Relaxed structures from a DFT study of interstitial H in amorphous In-Ga-Zn oxide (In:Ga:Zn = 1:3:6)

They can include metastable forms and reference structures, such as a clean host or a free molecule. Learned potentials proposed many of the starting structures, and made any amorphous part.

A periodic cell (Ga21HIn7O84Zn42, charge +1), relaxed in r2SCAN:
155
Lattice="12.4841 0 0 0 12.4841 0 0 0 12.4841" pbc="T T T"
O 6.882 2.96 0.019
Zn 1.134 5.17 0.139
Ga 3.599 7.535 0.056
O 0.48 10.88 0.277
Zn 11.359 3.747 0.527
Zn 6.199 4.684 0.524
O 9.674 2.784 0.778
Zn 2.276 11.49 0.773
O 2.493 6.193 1.028
O 1.6 0.835 1.125
O 8.102 0.272 1.247
O 11.236 0.511 1.189
In 10.743 6.971 1.333
O 9.116 5.65 1.41
O 0.246 8.156 1.402
O 4.775 1.291 1.493
O 0.63 3.825 1.532
O 6.11 10.334 1.505
Zn 6.641 1.746 1.555
Zn 3.848 3.033 1.668
O 4.492 7.633 1.676
Ga 9.645 1.24 1.788
O 5.213 4.493 2.175
O 10.211 8.824 2.184
Ga 0.27 0.362 2.306
Zn 3.919 5.893 2.44
Zn 1.252 6.836 2.447
Ga 5.641 8.818 2.413
O 2.811 11.213 2.603
Zn 7.382 11.384 2.59
Zn 8.831 4.285 2.689
O 7.214 8.021 2.848
Zn 4.233 12.399 2.777
O 7.611 2.648 2.961
In 12.094 9.189 3.114
Ga 1.172 3.26 3.17
O 11.893 6.558 3.173
Ga 8.812 8.851 3.33
O 12.226 11.344 3.342
O 3.003 3.193 3.42
O 6.049 12.379 3.485
O 9.757 0.892 3.603
O 0.333 1.679 3.603
O 10.529 3.823 3.575
Zn 6.216 3.856 3.795
O 2.692 6.536 3.839
O 8.674 10.631 3.765
O 4.9 9.249 4.027
Zn 10.379 11.495 4.104
Zn 1.824 11.01 4.166
O 7.734 4.955 4.338
Ga 11.537 5.164 4.258
Zn 7.245 6.758 4.317
O 1.446 9.034 4.271
Zn 11.088 2.175 4.362
Zn 3.235 8.389 4.433
Zn 8.159 1.642 4.514
O 0.745 4.426 4.621
O 8.944 7.636 4.703
O 3.849 0.678 4.866
Ga 3.652 2.535 5.038
O 11.346 8.995 5.102
Ga 5.528 12.464 5.208
Ga 1.919 5.748 5.342
O 5.397 3.06 5.353
Ga 10.4 7.58 5.734
O 7.14 0.628 5.909
O 10.701 5.676 5.867
In 5.822 9.191 5.869
Zn 8.823 4.797 5.95
Zn 0.584 8.745 6.049
O 1.632 11.299 5.997
O 8.62 2.852 6.115
O 6.43 7.137 6.097
O 10.466 11.678 6.111
H 10.586 0.171 6.205
O 11.247 1.804 6.217
O 0.743 6.799 6.3
O 2.389 2.385 6.392
O 3.324 5.156 6.356
O 3.926 8.207 6.361
O 5.128 11.105 6.383
Zn 2.587 0.343 6.587
Zn 6.7 2.5 6.705
Zn 4.709 6.406 6.843
Zn 12.411 11.551 6.827
Zn 0.466 2.286 6.941
O 7.629 9.646 6.863
In 8.19 11.625 7.035
Ga 9.837 2.176 7.347
Zn 12.093 5.717 7.43
O 9.911 7.834 7.493
Zn 2.653 3.939 7.681
In 7.839 7.452 7.67
O 12.239 9.76 7.692
O 8.406 5.389 7.818
O 0.601 0.551 7.931
O 0.678 4.027 7.891
Zn 3.253 8.93 7.928
O 3.901 0.531 8.023
O 9.194 0.631 8.092
Zn 10.359 9.539 8.087
Ga 4.976 11.541 8.199
O 6.742 2.727 8.572
O 5.481 6.06 8.612
O 10.439 3.188 8.724
O 6.744 11.833 8.68
Zn 5.725 4.238 8.839
O 1.802 8.072 8.787
O 4.306 10.06 9.027
Ga 9.499 4.727 9.118
O 3.798 3.498 9.2
O 11.192 5.676 9.241
Ga 0.599 9.372 9.292
O 9.407 10.499 9.401
Ga 3.708 1.641 9.486
O 7.261 8.271 9.481
Zn 7.378 10.164 9.594
Ga 0.92 0.085 9.671
Zn 6.887 1.123 9.657
Zn 10.015 12.476 9.674
In 12.368 3.906 9.815
O 1.562 10.837 9.825
Zn 2.174 6.901 10.222
O 2.119 1.276 10.392
In 5.759 7.181 10.412
O 11.73 0.012 10.504
O 5.126 1.095 10.488
O 1.484 5.144 10.644
O 11.912 8.732 10.582
Zn 3.214 10.11 10.685
Zn 11.284 6.806 10.818
O 8.526 1.079 10.922
O 8.99 4.415 10.864
Zn 3.345 4.394 10.965
O 3.915 6.298 11.089
Zn 9.93 9.362 11.072
O 6.985 10.993 11.369
O 12.278 2.846 11.509
O 2.299 8.504 11.58
O 4.942 8.764 11.626
Ga 8.544 2.853 11.748
O 6.677 6.021 11.831
O 9.749 7.594 11.778
Ga 8.313 12.034 12.036
Zn 8.547 6.07 12.073
O 9.873 11.054 12.059
O 3.897 11.382 12.105
Zn 4.31 0.991 12.159
Zn 1.452 2.159 12.209
Ga 11.546 11.866 12.231
O 3.28 3.017 12.31
Zn 0.568 9.04 12.253
Ga 5.497 10.394 12.277
O 11.725 5.684 12.405

A periodic cell (Ga21HIn7O84Zn42, charge +1), relaxed in HSE06:
155
Lattice="12.4841 0 0 0 12.4841 0 0 0 12.4841" pbc="T T T"
O 6.894 2.968 0.014
Zn 1.132 5.174 0.148
Ga 3.606 7.539 0.053
O 0.479 10.879 0.263
Zn 11.361 3.75 0.518
Zn 6.203 4.684 0.524
O 9.685 2.763 0.765
Zn 2.271 11.479 0.789
O 2.49 6.208 1.028
O 1.585 0.825 1.117
O 8.104 0.275 1.239
O 11.231 0.494 1.188
In 10.756 6.961 1.336
O 9.143 5.636 1.411
O 0.251 8.165 1.414
O 4.786 1.296 1.49
Zn 6.652 1.757 1.544
O 0.626 3.825 1.535
O 6.113 10.315 1.498
Zn 3.852 3.031 1.665
O 4.486 7.646 1.674
Ga 9.648 1.231 1.78
O 5.204 4.499 2.172
O 10.223 8.801 2.175
Ga 0.262 0.359 2.3
Zn 3.916 5.908 2.428
Ga 5.648 8.809 2.416
Zn 1.265 6.858 2.461
O 2.813 11.229 2.614
Zn 7.376 11.382 2.576
Zn 8.835 4.301 2.72
O 7.218 8.005 2.832
Zn 4.232 12.418 2.784
O 7.602 2.659 2.965
In 12.089 9.188 3.111
Ga 1.17 3.256 3.166
O 11.901 6.549 3.164
Ga 8.812 8.841 3.297
O 12.224 11.334 3.329
O 2.995 3.174 3.417
O 6.046 12.355 3.491
O 9.757 0.897 3.594
O 0.326 1.679 3.586
O 10.526 3.83 3.606
O 8.689 10.618 3.717
Zn 6.213 3.865 3.796
O 2.704 6.537 3.849
O 4.927 9.218 4.041
Zn 10.371 11.498 4.109
Zn 1.803 11.001 4.161
O 7.724 4.968 4.347
Ga 11.548 5.169 4.257
Zn 7.247 6.776 4.337
O 1.448 9.025 4.263
Zn 11.094 2.17 4.364
Zn 8.167 1.652 4.509
Zn 3.245 8.388 4.45
O 0.753 4.431 4.61
O 8.946 7.648 4.682
O 3.866 0.685 4.871
Ga 3.652 2.534 5.034
O 11.353 8.976 5.088
Ga 5.534 12.459 5.207
Ga 1.93 5.741 5.34
O 5.387 3.07 5.353
Ga 10.385 7.583 5.723
O 7.139 0.631 5.901
O 10.705 5.689 5.858
In 5.827 9.201 5.884
Zn 8.828 4.793 5.953
Zn 0.577 8.716 6.036
O 1.646 11.305 5.993
O 8.622 2.849 6.12
O 6.441 7.16 6.12
O 10.478 11.671 6.11
H 10.595 0.157 6.217
O 11.246 1.798 6.219
O 0.756 6.781 6.303
O 2.385 2.385 6.381
O 3.327 5.165 6.365
O 3.942 8.222 6.38
O 5.139 11.111 6.391
Zn 2.601 0.346 6.579
Zn 6.7 2.5 6.698
Zn 12.43 11.542 6.827
Zn 4.71 6.42 6.868
O 7.63 9.679 6.856
Zn 0.462 2.273 6.961
In 8.163 11.648 7.047
Ga 9.84 2.169 7.345
Zn 12.09 5.699 7.419
O 9.888 7.851 7.472
Zn 2.646 3.933 7.668
In 7.841 7.451 7.681
O 12.239 9.75 7.689
O 8.419 5.401 7.82
O 0.599 0.543 7.939
O 0.673 4.017 7.903
Zn 3.257 8.952 7.938
O 3.897 0.534 8.031
O 9.207 0.62 8.082
Zn 10.352 9.557 8.051
Ga 4.975 11.552 8.202
O 6.719 2.725 8.563
O 5.473 6.052 8.633
O 10.438 3.194 8.709
O 6.736 11.842 8.688
O 1.811 8.082 8.79
Zn 5.691 4.224 8.854
O 4.299 10.087 9.036
Ga 9.499 4.721 9.116
O 3.776 3.488 9.202
O 11.188 5.673 9.241
Ga 0.594 9.363 9.287
O 9.407 10.487 9.399
Ga 3.696 1.636 9.493
O 7.229 8.273 9.46
Zn 7.381 10.165 9.596
Ga 0.911 0.078 9.674
Zn 6.867 1.136 9.669
Zn 10.005 12.462 9.68
In 12.367 3.93 9.818
O 1.543 10.832 9.82
Zn 2.19 6.914 10.23
O 2.119 1.252 10.398
In 5.767 7.17 10.422
O 11.726 0.019 10.508
O 5.111 1.109 10.499
O 1.476 5.163 10.645
O 11.921 8.725 10.583
Zn 3.2 10.128 10.686
Zn 11.278 6.806 10.819
O 8.516 1.077 10.924
O 8.988 4.407 10.857
Zn 3.322 4.395 10.961
O 3.921 6.296 11.097
Zn 9.941 9.362 11.075
O 6.985 10.988 11.377
O 12.287 2.868 11.494
O 2.31 8.511 11.585
O 4.955 8.751 11.623
Ga 8.552 2.85 11.748
O 6.686 6.028 11.84
O 9.75 7.594 11.777
O 9.872 11.064 12.049
Ga 8.309 12.033 12.033
Zn 8.556 6.069 12.084
O 3.901 11.368 12.116
Zn 4.29 0.975 12.166
Zn 1.447 2.151 12.203
Ga 11.547 11.862 12.227
O 3.264 3.024 12.312
Zn 0.574 9.036 12.258
Ga 5.499 10.377 12.276
O 11.727 5.693 12.408

A periodic cell (Ga21HIn7O84Zn42, charge -1), relaxed in r2SCAN:
155
Lattice="12.4841 0 0 0 12.4841 0 0 0 12.4841" pbc="T T T"
Zn 1.104 5.189 0.11
Ga 3.586 7.515 0.053
O 6.85 2.876 0.176
Zn 11.319 3.718 0.424
O 0.443 10.85 0.363
Zn 6.211 4.643 0.563
Zn 2.263 11.518 0.745
O 9.679 2.755 0.894
O 2.482 6.168 1.032
O 1.515 0.826 1.093
O 11.154 0.469 1.197
O 8.093 0.188 1.327
In 10.742 6.952 1.303
O 0.578 3.799 1.443
O 9.109 5.619 1.423
O 0.254 8.146 1.39
O 4.721 1.204 1.486
O 6.061 10.343 1.535
Zn 3.86 2.986 1.633
Zn 6.588 1.618 1.713
O 4.496 7.6 1.663
Ga 9.597 1.195 1.903
O 10.206 8.819 2.116
O 5.203 4.452 2.207
Ga 0.195 0.351 2.292
Zn 3.914 5.866 2.444
Zn 1.245 6.839 2.448
Ga 5.628 8.79 2.415
O 2.778 11.129 2.557
Zn 8.852 4.259 2.718
Zn 7.35 11.335 2.696
O 7.186 7.962 2.835
Zn 4.253 12.245 2.784
O 7.715 2.573 2.983
In 12.095 9.254 3.042
Ga 1.086 3.297 3.099
O 11.888 6.493 3.115
O 2.909 3.193 3.309
Ga 8.813 8.77 3.268
O 12.142 11.368 3.371
O 6.063 12.458 3.507
O 0.301 1.7 3.556
O 9.767 0.803 3.713
O 10.502 3.79 3.702
Zn 6.218 3.709 3.81
O 2.703 6.588 3.822
O 8.627 10.514 3.819
O 4.899 9.267 4.019
Zn 1.778 11.123 4.151
Ga 11.531 5.17 4.283
Zn 7.227 6.715 4.349
O 1.434 9.118 4.263
Zn 11.1 2.111 4.427
O 7.656 4.876 4.405
Zn 3.209 8.459 4.434
Zn 10.32 11.381 4.374
O 9.022 7.459 4.538
Zn 8.236 1.685 4.614
O 0.763 4.459 4.586
O 3.607 0.474 4.761
Ga 3.466 2.342 4.842
O 5.304 2.46 4.95
O 11.303 9.003 5.006
Ga 5.477 0.379 5.196
Ga 1.921 5.806 5.324
Ga 10.384 7.584 5.694
O 10.733 5.704 5.888
In 5.809 9.334 5.872
O 1.343 11.46 5.933
O 7.147 0.801 6.029
Zn 8.887 4.816 5.981
Zn 0.535 8.921 6.027
O 6.444 7.246 6.083
O 11.405 1.653 6.246
O 8.784 2.857 6.189
O 0.749 6.907 6.217
O 2.409 2.394 6.347
O 3.342 5.257 6.346
O 5.213 11.322 6.314
O 10.21 11.375 6.344
O 3.93 8.322 6.364
Zn 2.486 0.303 6.641
Zn 4.732 6.509 6.841
Zn 12.128 11.859 6.786
Zn 6.937 2.627 6.92
Zn 0.532 2.35 7
H 5.727 3.739 6.958
O 7.501 9.725 7.037
In 8.169 11.721 7.054
Ga 10.018 2.06 7.365
Zn 12.18 5.874 7.449
O 9.824 7.963 7.393
Zn 2.711 3.963 7.618
O 12.245 9.844 7.646
In 7.814 7.448 7.737
Zn 10.264 9.797 7.659
O 8.362 5.38 7.826
O 0.745 4.067 7.881
O 0.631 0.612 8.018
O 3.859 0.555 8.011
Zn 3.226 8.939 7.964
Ga 5.003 11.601 8.144
O 9.169 0.699 8.229
Zn 5.699 4.233 8.587
O 5.518 6.14 8.601
O 10.405 3.268 8.678
O 6.736 11.929 8.724
O 1.777 8.093 8.808
O 7.278 2.983 8.962
O 4.313 10.121 8.983
Ga 8.821 4.143 9.116
O 3.845 3.503 9.164
O 11.462 5.858 9.19
Ga 0.518 9.39 9.244
O 9.414 10.469 9.342
Ga 3.703 1.653 9.483
Zn 7.389 10.183 9.529
O 7.301 8.27 9.57
Ga 0.933 0.066 9.728
Zn 6.998 1.163 9.745
Zn 10.023 12.367 9.713
In 12.257 4.033 9.772
O 1.544 10.808 9.851
Zn 2.125 6.888 10.223
In 5.778 7.161 10.442
O 2.187 1.203 10.464
O 5.18 1.199 10.451
O 11.9 8.783 10.603
O 11.74 12.457 10.551
O 1.524 5.117 10.658
Zn 3.214 10.095 10.66
Zn 11.221 6.827 10.751
Zn 3.367 4.39 10.944
Zn 9.903 9.315 10.923
O 9.002 4.28 10.955
O 8.551 1.03 11.062
O 3.921 6.298 11.087
O 12.266 2.852 11.413
O 6.978 10.971 11.377
O 2.299 8.494 11.587
O 4.934 8.761 11.63
O 6.691 5.952 11.838
O 9.721 7.573 11.761
Ga 8.507 2.771 11.908
O 9.859 10.973 12.04
Zn 4.328 0.996 12.114
Zn 8.575 6.008 12.051
O 3.897 11.388 12.073
Ga 8.314 11.957 12.112
Zn 1.424 2.188 12.19
Zn 0.557 9.037 12.229
O 3.291 2.997 12.281
Ga 5.489 10.389 12.28
Ga 11.507 11.804 12.263
O 11.69 5.672 12.362

A periodic cell (Ga21HIn7O84Zn42, charge -1), relaxed in HSE06:
155
Lattice="12.4841 0 0 0 12.4841 0 0 0 12.4841" pbc="T T T"
Ga 3.592 7.521 0.049
Zn 1.106 5.189 0.114
O 6.86 2.883 0.164
O 0.446 10.852 0.344
Zn 11.326 3.723 0.426
Zn 6.213 4.642 0.557
Zn 2.258 11.507 0.763
O 9.69 2.735 0.88
O 2.476 6.187 1.031
O 1.504 0.816 1.089
O 11.153 0.453 1.199
O 8.095 0.192 1.319
In 10.75 6.944 1.308
O 0.582 3.8 1.448
O 9.128 5.611 1.423
O 0.254 8.16 1.405
O 4.731 1.213 1.484
O 6.066 10.326 1.528
Zn 3.859 2.985 1.631
Zn 6.6 1.63 1.694
O 4.49 7.615 1.661
Ga 9.602 1.188 1.893
O 10.212 8.799 2.112
O 5.192 4.459 2.198
Ga 0.19 0.345 2.288
Zn 3.909 5.881 2.429
Ga 5.632 8.786 2.419
Zn 1.254 6.86 2.458
O 2.78 11.146 2.572
Zn 8.85 4.278 2.745
Zn 7.341 11.338 2.685
O 7.186 7.954 2.826
Zn 4.245 12.276 2.797
O 7.7 2.592 2.982
In 12.082 9.246 3.049
Ga 1.088 3.288 3.096
O 11.894 6.49 3.109
Ga 8.808 8.762 3.244
O 2.905 3.173 3.312
O 12.142 11.356 3.362
O 0.29 1.698 3.54
O 6.063 12.449 3.517
O 9.761 0.815 3.702
O 10.504 3.802 3.71
Zn 6.21 3.723 3.806
O 2.711 6.586 3.83
O 8.636 10.506 3.778
O 4.921 9.242 4.033
Zn 1.758 11.098 4.152
Ga 11.54 5.175 4.28
O 1.432 9.101 4.259
Zn 11.1 2.116 4.421
O 7.645 4.892 4.411
Zn 7.225 6.734 4.369
Zn 3.217 8.453 4.449
Zn 10.303 11.389 4.367
O 9.021 7.465 4.52
Zn 8.227 1.693 4.605
O 0.769 4.462 4.572
O 3.624 0.487 4.769
Ga 3.478 2.348 4.848
O 5.311 2.468 4.957
O 11.306 8.979 5.003
Ga 5.485 0.375 5.199
Ga 1.929 5.795 5.32
Ga 10.365 7.58 5.686
O 10.732 5.71 5.876
In 5.81 9.347 5.886
O 1.362 11.451 5.94
O 7.152 0.794 6.026
Zn 8.884 4.812 5.984
Zn 0.528 8.875 6.022
O 6.45 7.267 6.104
O 11.4 1.69 6.242
O 8.778 2.856 6.189
O 0.759 6.879 6.223
O 2.41 2.392 6.341
O 3.345 5.258 6.347
O 5.204 11.326 6.32
O 10.213 11.371 6.338
O 3.943 8.334 6.381
Zn 2.506 0.302 6.624
Zn 12.147 11.817 6.796
Zn 6.94 2.617 6.928
Zn 4.731 6.52 6.859
Zn 0.537 2.332 7.01
H 5.71 3.731 6.955
O 7.501 9.76 7.026
In 8.177 11.737 7.059
Ga 10.02 2.07 7.362
Zn 12.171 5.841 7.44
O 9.796 7.963 7.373
Zn 2.709 3.957 7.61
O 12.24 9.817 7.647
In 7.81 7.44 7.744
Zn 10.256 9.791 7.652
O 8.358 5.382 7.832
O 0.744 4.05 7.894
O 0.614 0.598 8.019
O 3.858 0.557 8.018
Zn 3.239 8.968 7.974
Ga 5.011 11.615 8.147
O 9.192 0.696 8.217
Zn 5.688 4.226 8.59
O 5.502 6.132 8.62
O 10.396 3.276 8.675
O 6.739 11.942 8.723
O 1.796 8.104 8.811
O 7.273 2.98 8.959
O 4.314 10.15 8.995
Ga 8.813 4.138 9.115
O 3.834 3.493 9.165
O 11.472 5.856 9.193
Ga 0.521 9.379 9.242
O 9.416 10.461 9.343
Ga 3.694 1.65 9.486
O 7.269 8.27 9.545
Zn 7.393 10.185 9.522
Ga 0.925 0.062 9.724
Zn 10.019 12.36 9.715
Zn 6.98 1.168 9.765
In 12.261 4.044 9.773
O 1.531 10.806 9.841
Zn 2.144 6.9 10.229
In 5.782 7.152 10.45
O 2.181 1.19 10.458
O 5.164 1.202 10.46
O 11.912 8.775 10.603
O 11.738 12.466 10.555
O 1.521 5.133 10.659
Zn 3.203 10.116 10.662
Zn 11.226 6.825 10.756
O 8.988 4.277 10.949
Zn 3.351 4.389 10.934
Zn 9.92 9.318 10.935
O 8.542 1.028 11.064
O 3.928 6.297 11.097
O 12.273 2.875 11.405
O 6.981 10.967 11.381
O 2.31 8.503 11.591
O 4.946 8.75 11.628
O 6.695 5.966 11.847
O 9.724 7.572 11.758
Ga 8.515 2.77 11.906
O 9.861 10.984 12.034
Zn 4.307 0.985 12.12
Zn 8.578 6.012 12.06
O 3.902 11.377 12.086
Ga 8.312 11.956 12.109
Zn 1.419 2.179 12.184
Zn 0.564 9.034 12.236
O 3.278 3 12.28
Ga 5.493 10.375 12.278
Ga 11.511 11.806 12.258
O 11.693 5.683 12.372

A periodic cell (Ga21In7O84Zn42), relaxed in r2SCAN:
154
Lattice="12.4841 0 0 0 12.4841 0 0 0 12.4841" pbc="T T T"
Zn 1.111 5.182 0.135
Ga 3.6 7.518 0.064
O 6.868 2.947 0.155
O 0.484 10.864 0.364
Zn 11.374 3.7 0.51
Zn 6.251 4.721 0.586
Zn 2.312 11.528 0.758
O 9.684 2.751 0.875
O 2.492 6.175 1.042
O 1.575 0.838 1.101
O 11.222 0.481 1.178
O 8.114 0.222 1.283
In 10.711 6.948 1.301
O 9.083 5.595 1.352
O 0.241 8.141 1.392
O 4.769 1.264 1.495
O 0.665 3.786 1.506
O 6.117 10.316 1.506
Zn 6.634 1.684 1.651
Zn 3.899 3.035 1.684
O 4.518 7.603 1.667
Ga 9.656 1.169 1.855
O 5.241 4.511 2.226
O 10.198 8.794 2.163
Ga 0.256 0.343 2.29
Zn 1.225 6.814 2.439
Ga 5.655 8.793 2.414
Zn 3.912 5.891 2.467
O 2.795 11.248 2.614
Zn 7.377 11.345 2.627
Zn 8.873 4.236 2.669
Zn 4.225 12.417 2.822
O 7.22 7.981 2.85
O 7.619 2.608 3.023
O 11.871 6.484 3.115
In 12.097 9.237 3.053
Ga 1.215 3.252 3.16
Ga 8.819 8.822 3.331
O 3.05 3.217 3.443
O 12.158 11.361 3.361
O 6.064 12.385 3.512
O 0.367 1.674 3.571
O 10.537 3.757 3.626
O 9.781 0.821 3.67
Zn 6.262 3.861 3.837
O 2.677 6.582 3.833
O 8.655 10.587 3.8
O 4.909 9.241 4.02
Ga 11.556 5.122 4.249
Zn 1.741 11.118 4.154
O 7.799 4.939 4.331
Zn 7.256 6.734 4.346
O 1.449 9.134 4.285
Zn 11.141 2.1 4.39
Zn 3.213 8.444 4.432
Zn 10.354 11.416 4.364
Zn 8.211 1.619 4.56
O 0.782 4.431 4.601
O 8.95 7.617 4.71
O 3.891 0.756 4.879
O 11.342 8.984 5.018
Ga 3.704 2.611 5.092
Ga 5.541 0.021 5.239
Ga 1.911 5.791 5.339
O 5.454 3.139 5.462
Ga 10.443 7.555 5.696
O 10.743 5.673 5.847
Zn 8.921 4.78 5.931
In 5.813 9.197 5.875
O 1.413 11.599 5.908
O 7.12 0.69 5.981
Zn 0.563 8.868 6.041
O 8.742 2.813 6.129
O 6.442 7.149 6.105
O 11.409 1.672 6.223
O 0.737 6.876 6.247
O 10.266 11.384 6.34
O 2.456 2.445 6.444
O 3.319 5.191 6.351
O 3.919 8.226 6.362
O 5.091 11.12 6.363
Zn 2.576 0.403 6.602
Zn 6.842 2.592 6.749
Zn 4.733 6.416 6.829
Zn 12.195 11.883 6.781
O 7.549 9.67 6.942
Zn 0.534 2.357 7.008
In 8.225 11.657 7.05
Ga 9.989 2.036 7.31
O 9.955 7.937 7.432
Zn 12.143 5.856 7.477
Zn 10.358 9.79 7.633
O 12.332 9.874 7.627
Zn 2.646 4.02 7.726
O 8.336 5.39 7.74
In 7.917 7.493 7.657
O 0.696 4.067 7.921
O 3.911 0.522 8.034
O 0.617 0.647 8.04
Zn 3.249 8.868 7.965
O 9.127 0.699 8.219
Ga 4.983 11.519 8.186
O 10.351 3.246 8.63
O 5.416 6.062 8.625
O 7.109 2.991 8.688
O 6.736 11.865 8.68
O 1.778 8.073 8.823
Zn 5.666 4.242 8.908
Ga 8.792 4.159 9.008
O 4.311 10.044 9.022
O 3.844 3.49 9.198
O 11.397 5.818 9.215
Ga 0.556 9.402 9.248
O 9.437 10.466 9.298
Ga 3.728 1.628 9.494
O 7.28 8.252 9.485
Zn 7.421 10.156 9.544
Zn 7.007 1.127 9.65
Ga 0.957 0.078 9.729
Zn 10.059 12.368 9.668
In 12.217 4.014 9.812
O 1.567 10.821 9.867
Zn 2.124 6.883 10.248
In 5.759 7.189 10.406
O 2.215 1.207 10.479
O 5.231 1.242 10.458
O 11.754 12.463 10.537
O 11.922 8.789 10.598
O 1.515 5.107 10.672
Zn 3.217 10.088 10.691
O 8.901 4.265 10.842
Zn 11.251 6.83 10.764
Zn 9.943 9.331 10.909
O 8.522 1.064 11.007
Zn 3.353 4.399 11.005
O 3.921 6.301 11.099
O 7 10.972 11.35
O 12.273 2.846 11.459
O 2.308 8.496 11.607
O 4.946 8.764 11.631
O 9.736 7.586 11.747
O 6.692 5.95 11.761
Ga 8.514 2.788 11.88
Zn 8.576 6.022 11.977
O 9.879 11.004 12.009
Zn 4.354 1.035 12.124
O 3.933 11.41 12.08
Ga 8.326 11.986 12.063
Zn 1.452 2.195 12.209
Zn 0.568 9.043 12.243
Ga 11.545 11.806 12.246
O 3.32 3.004 12.326
Ga 5.514 10.392 12.271
O 11.695 5.652 12.391

A periodic cell (Ga21HIn7O84Zn42, charge +1), relaxed in r2SCAN:
155
Lattice="12.4841 0 0 0 12.4841 0 0 0 12.4841" pbc="T T T"
O 6.776 3.039 0.149
Ga 3.632 7.565 0.072
Zn 1.137 5.24 0.2
O 0.427 10.829 0.345
Zn 11.282 3.823 0.539
Zn 6.17 4.818 0.617
O 9.642 2.805 0.848
Zn 2.251 11.482 0.76
O 11.166 0.5 1.128
O 1.516 0.803 1.065
O 2.49 6.236 1.07
O 8.093 0.269 1.192
In 10.72 6.997 1.301
O 0.642 3.709 1.395
O 9.126 5.616 1.363
O 0.214 8.157 1.382
O 4.736 1.29 1.494
O 6.152 10.313 1.455
Zn 6.606 1.7 1.614
Zn 3.879 3.064 1.655
O 4.542 7.615 1.667
Ga 9.61 1.213 1.822
O 5.201 4.535 2.245
O 10.173 8.823 2.166
Ga 0.187 0.354 2.257
Ga 5.67 8.822 2.398
Zn 3.898 5.931 2.493
Zn 1.224 6.899 2.479
Zn 7.402 11.375 2.547
O 2.771 11.237 2.602
Zn 8.851 4.257 2.676
Zn 4.209 12.398 2.783
O 7.211 7.985 2.866
O 7.617 2.605 2.992
In 12.066 9.285 3.029
Ga 1.175 3.242 3.102
O 11.863 6.487 3.106
Ga 8.802 8.84 3.347
O 12.126 11.387 3.349
O 3.001 3.183 3.397
O 0.323 1.68 3.538
O 10.551 3.75 3.529
O 6.051 12.371 3.451
O 9.756 0.839 3.636
Zn 6.247 3.847 3.815
O 2.662 6.615 3.845
O 8.627 10.612 3.786
O 4.899 9.274 3.995
Zn 1.714 11.141 4.143
Ga 11.536 5.105 4.211
Zn 7.258 6.715 4.335
O 1.43 9.144 4.257
Zn 11.104 2.108 4.371
O 7.79 4.912 4.351
Zn 3.205 8.482 4.41
Zn 10.32 11.445 4.351
Zn 8.186 1.61 4.545
O 0.774 4.436 4.541
O 8.948 7.601 4.699
O 3.881 0.7 4.866
Ga 3.672 2.558 5.022
O 11.332 8.973 4.994
Ga 5.546 12.435 5.184
Ga 1.892 5.786 5.323
O 5.414 3.08 5.38
Ga 10.457 7.522 5.652
O 10.713 5.611 5.826
In 5.804 9.15 5.841
O 7.143 0.603 5.921
O 1.389 11.619 5.899
Zn 8.847 4.738 5.979
Zn 0.551 8.842 6.005
O 6.452 7.088 6.114
O 11.355 1.849 6.226
O 8.682 2.775 6.193
O 0.696 6.85 6.243
O 3.311 5.185 6.309
O 3.918 8.196 6.333
O 10.259 11.384 6.326
O 2.442 2.424 6.408
O 5.094 11.087 6.353
Zn 2.613 0.371 6.563
Zn 6.716 2.469 6.716
Zn 4.732 6.387 6.824
O 7.573 9.586 6.829
Zn 12.188 11.816 6.814
Zn 0.553 2.325 6.97
In 8.2 11.556 7.005
Ga 9.945 2.053 7.34
Zn 12.064 5.782 7.397
O 10.024 7.856 7.413
In 7.955 7.505 7.623
Zn 10.368 9.741 7.637
O 12.343 9.845 7.595
Zn 2.711 3.987 7.669
O 8.46 5.369 7.834
O 0.71 4.108 7.875
Zn 3.263 8.867 7.927
O 3.858 0.5 8.056
O 0.485 0.66 8.053
O 9.174 0.602 8.237
Ga 4.967 11.519 8.171
O 6.774 2.714 8.583
O 5.368 5.999 8.633
O 6.734 11.835 8.632
H 9.75 12.469 8.727
Zn 5.722 4.202 8.844
O 1.796 8.065 8.799
O 10.408 2.999 8.885
O 4.26 10.06 9.01
O 3.781 3.49 9.215
Ga 9.487 4.651 9.151
O 11.165 5.626 9.218
Ga 0.567 9.39 9.216
O 9.373 10.334 9.196
O 7.229 8.241 9.425
Ga 3.693 1.634 9.507
Zn 6.902 1.09 9.649
Zn 7.437 10.15 9.561
Ga 0.905 0.093 9.726
In 0.02 4.049 9.816
O 1.498 10.837 9.891
Zn 2.209 6.947 10.255
O 2.107 1.304 10.443
Zn 10.621 1.69 10.449
In 5.749 7.178 10.374
O 5.142 1.146 10.505
O 11.943 8.704 10.541
O 11.724 0.116 10.589
O 1.531 5.174 10.71
Zn 3.196 10.125 10.678
Zn 11.256 6.821 10.774
Zn 9.933 9.356 10.806
O 8.98 4.417 10.901
O 8.64 1.262 11.002
Zn 3.4 4.404 10.991
O 3.925 6.31 11.124
O 6.985 11.104 11.293
O 12.043 2.818 11.376
O 2.323 8.523 11.611
O 4.971 8.783 11.605
O 9.751 7.622 11.726
O 6.671 6.034 11.818
Ga 8.414 2.968 11.9
Ga 8.396 12.065 11.948
Zn 8.532 6.148 12.045
O 9.847 10.96 12.009
O 3.898 11.388 12.101
Zn 4.275 0.984 12.158
Zn 1.369 2.205 12.245
Zn 0.553 9.02 12.211
Ga 5.535 10.425 12.228
Ga 11.491 11.766 12.221
O 3.227 3.04 12.328
O 11.728 5.683 12.372
